Relaxed structures: Pm-3m LaPb3(111) on Pm-3m PrB6(111)

3 cells of LaPb3(111) on 4 of PrB6(111), with [11-2] along [10-1]; the film is strained by −3.0% and −3.0% in the plane and +2.7% along its normal. The learned potential PET-MAD placed the film on the substrate, for up to three pairs of terminations. DFT then relaxed up to 6 Å on each side of the interface, with the rest of the substrate held and the rest of the film rigid, and the same atoms of each slab alone.

The interface (120 B, 15 La, 45 Pb and 20 Pr atoms), relaxed in r2SCAN+rVV10:
200
Lattice="11.6958 0 0 -5.8479 10.1288 0 0 0 38.4" pbc="T T F"
B 0.807 0.465 6.958
B 5.043 0.464 6.963
B 6.655 0.465 6.958
B 10.891 0.464 6.963
B 2.927 4.136 6.96
B 8.775 4.136 6.96
B -2.117 5.529 6.958
B 2.119 5.528 6.963
B 3.731 5.529 6.958
B 7.967 5.528 6.963
B 0.003 9.2 6.96
B 5.851 9.2 6.96
Pr -0.007 3.375 7.37
Pr 5.841 3.375 7.37
Pr -2.931 8.44 7.37
Pr 2.917 8.44 7.37
B 2.065 1.194 7.696
B 3.784 1.193 7.697
B 7.913 1.194 7.696
B 9.632 1.193 7.697
B 2.924 2.679 7.692
B 8.772 2.679 7.692
B -0.859 6.258 7.696
B 0.861 6.257 7.697
B 4.989 6.258 7.696
B 6.708 6.257 7.697
B 0 7.743 7.692
B 5.848 7.743 7.692
B 2.924 0.69 9.178
B 8.771 0.69 9.178
B 2.056 2.191 9.175
B 3.789 2.19 9.177
B 7.904 2.191 9.175
B 9.637 2.19 9.177
B 0 5.754 9.178
B 5.847 5.754 9.178
B -0.868 7.255 9.175
B 0.865 7.254 9.177
B 4.98 7.255 9.175
B 6.713 7.254 9.177
Pr -2.922 5.059 9.733
Pr 2.926 5.059 9.733
Pr -5.846 10.124 9.733
Pr 0.002 10.124 9.733
B -0.88 2.871 10.153
B 0.877 2.871 10.151
B 4.968 2.871 10.153
B 6.725 2.871 10.151
B -0.003 4.393 10.154
B 5.845 4.393 10.154
B -3.804 7.936 10.153
B -2.047 7.936 10.151
B 2.044 7.936 10.153
B 3.801 7.936 10.151
B -2.927 9.458 10.154
B 2.921 9.458 10.154
B 0.001 2.368 11.595
B 5.848 2.368 11.595
B -0.875 3.882 11.595
B 0.873 3.881 11.594
B 4.973 3.882 11.595
B 6.721 3.881 11.594
B -2.923 7.433 11.595
B 2.925 7.433 11.595
B -3.799 8.946 11.595
B -2.051 8.946 11.594
B 2.049 8.946 11.595
B 3.797 8.946 11.594
Pr 2.924 1.688 12.108
Pr 8.772 1.688 12.108
Pr 0 6.753 12.108
Pr 5.848 6.753 12.108
B 0 1.014 12.565
B 5.846 1.014 12.56
B -2.047 4.56 12.561
B 2.044 4.557 12.561
B 3.799 4.557 12.562
B 7.894 4.559 12.56
B -2.925 6.079 12.56
B 2.923 6.078 12.56
B -4.97 9.623 12.568
B -0.878 9.622 12.559
B 0.878 9.623 12.564
B 4.969 9.622 12.566
B 0.877 0.509 14.002
B 4.965 0.504 13.988
B 6.726 0.511 13.995
B 10.815 0.504 13.998
B 2.925 4.048 13.994
B 8.777 4.049 13.988
B -2.042 5.572 13.992
B 2.043 5.574 13.99
B 3.799 5.576 13.99
B 7.892 5.569 13.993
B -0.002 9.111 13.991
B 5.849 9.112 14.001
Pr 0.021 3.368 14.521
Pr 5.844 3.38 14.534
Pr -2.939 8.431 14.525
Pr 2.911 8.455 14.512
B 2.046 1.185 14.971
B 3.797 1.17 14.964
B 7.894 1.19 14.968
B 9.647 1.181 14.968
B 2.93 2.698 14.969
B 8.781 2.704 14.963
B -0.869 6.239 14.97
B 4.961 6.249 14.966
B 6.717 6.237 14.968
B 0.883 6.255 14.971
B -0.007 7.763 14.969
B 5.848 7.759 14.968
B 2.921 0.668 16.425
B 8.764 0.695 16.431
B 2.072 2.194 16.437
B 3.816 2.188 16.415
B 7.9 2.208 16.418
B 9.661 2.195 16.419
B 0.01 5.744 16.432
B 5.835 5.727 16.418
B 6.713 7.236 16.429
B -0.874 7.25 16.429
B 0.873 7.266 16.431
B 4.968 7.26 16.422
Pr -2.885 5.033 16.732
Pr 2.929 5.099 16.738
Pr -0.05 10.128 16.732
Pr 5.838 10.122 16.823
B 0.855 2.93 17.249
B -3.739 7.923 17.231
B 2.896 9.405 17.243
B -0.783 2.869 17.264
B 5.027 2.869 17.301
B 6.696 2.911 17.301
B 5.824 4.342 17.315
B -2.09 7.924 17.343
B 3.757 8.016 17.259
B -2.973 9.372 17.265
B 0.022 4.357 17.354
B 2.063 7.974 17.357
Pb 4.868 1.703 19.747
Pb 7.772 3.399 19.738
Pb -1.049 5.091 19.696
Pb 4.819 5.056 19.734
Pb 1.94 6.719 19.674
Pb -0.956 8.483 19.653
Pb 1.986 0.081 19.851
Pb 10.598 1.732 19.874
La 1.789 3.393 19.95
La -3.868 6.901 19.899
Pb 4.865 8.377 19.887
La 1.992 10.024 19.928
Pb 2.892 1.655 22.734
Pb 8.727 1.719 22.735
La 5.796 3.381 22.722
Pb 2.888 5.08 22.726
Pb 8.732 5.051 22.695
Pb 5.783 6.747 22.716
Pb -0.075 10.125 22.694
La 11.645 0 22.82
Pb -0.053 3.376 22.792
La -0.045 6.748 22.759
Pb -2.972 8.439 22.784
Pb 2.877 8.428 22.779
Pb 0.925 1.673 25.624
Pb 6.773 1.673 25.624
Pb 3.849 3.361 25.624
La 9.697 3.361 25.624
Pb 0.925 5.05 25.624
Pb 6.773 5.05 25.624
Pb -1.999 6.738 25.624
La 3.849 6.738 25.624
Pb 0.925 8.426 25.624
Pb 6.773 8.426 25.624
La -1.999 10.114 25.624
Pb 3.849 10.114 25.624
La 1.893 3.359 28.399
La 7.74 6.735 28.399
La 1.893 10.111 28.399
Pb 4.794 1.626 28.535
Pb 10.639 1.72 28.548
Pb 7.801 3.36 28.541
Pb -1.054 5.003 28.535
Pb 4.791 5.096 28.548
Pb 1.953 6.737 28.541
Pb 4.794 8.379 28.535
Pb -1.057 8.473 28.548
Pb -3.895 10.113 28.541
La 5.787 3.349 31.184
La -0.061 6.725 31.184
La 5.787 10.101 31.184
Pb 2.867 1.656 31.494
Pb 8.713 1.656 31.498
Pb -0.048 3.347 31.505
Pb 2.865 5.032 31.498
Pb 8.715 5.032 31.494
Pb 5.8 6.723 31.505
Pb -2.983 8.409 31.498
Pb 2.867 8.409 31.494
Pb -0.048 10.1 31.505

The strained slab of Pm-3m LaPb3(111) alone (15 La and 45 Pb atoms), relaxed in r2SCAN+rVV10:
60
Lattice="11.6958 0 0 -5.8479 10.1288 0 0 0 25.6" pbc="T T F"
Pb 1.863 0.038 6.938
Pb 10.705 1.685 6.929
Pb 4.846 1.751 6.924
Pb 7.711 3.414 6.938
Pb -1.002 5.127 6.924
Pb 4.857 5.061 6.929
Pb 1.863 6.79 6.938
Pb -0.991 8.437 6.929
Pb 4.846 8.504 6.924
La 7.753 0.033 7.22
La 1.906 3.409 7.22
La 7.753 6.785 7.22
Pb 2.886 1.631 9.849
Pb 8.734 5.007 9.849
Pb 2.886 8.383 9.849
Pb 8.732 1.718 9.892
Pb -0.116 3.363 9.851
Pb 2.884 5.094 9.892
Pb 5.732 6.739 9.851
Pb -2.964 8.471 9.892
Pb -0.116 10.116 9.851
La 5.788 3.37 10.029
La -0.06 6.747 10.029
La 5.788 10.123 10.029
Pb 0.917 1.681 12.796
Pb 6.765 1.681 12.796
Pb 3.841 3.369 12.796
La 9.689 3.369 12.796
Pb 0.917 5.057 12.796
Pb 6.765 5.057 12.796
Pb -2.007 6.745 12.796
La 3.841 6.745 12.796
Pb 0.917 8.434 12.796
Pb 6.765 8.434 12.796
La -2.007 10.122 12.796
Pb 3.841 10.122 12.796
La 1.885 3.367 15.571
La 7.732 6.743 15.571
La 1.885 10.119 15.571
Pb 4.786 1.634 15.707
Pb 10.631 1.728 15.72
Pb 7.792 3.368 15.713
Pb -1.062 5.01 15.707
Pb 4.783 5.104 15.72
Pb 1.945 6.744 15.713
Pb 4.786 8.386 15.707
Pb -1.065 8.48 15.72
Pb -3.903 10.121 15.713
La 5.779 3.356 18.356
La -0.069 6.732 18.356
La 5.779 10.109 18.356
Pb 2.859 1.664 18.666
Pb 8.705 1.664 18.67
Pb -0.056 3.355 18.677
Pb 2.857 5.04 18.67
Pb 8.707 5.04 18.666
Pb 5.792 6.731 18.677
Pb -2.991 8.416 18.67
Pb 2.859 8.416 18.666
Pb -0.056 10.107 18.677
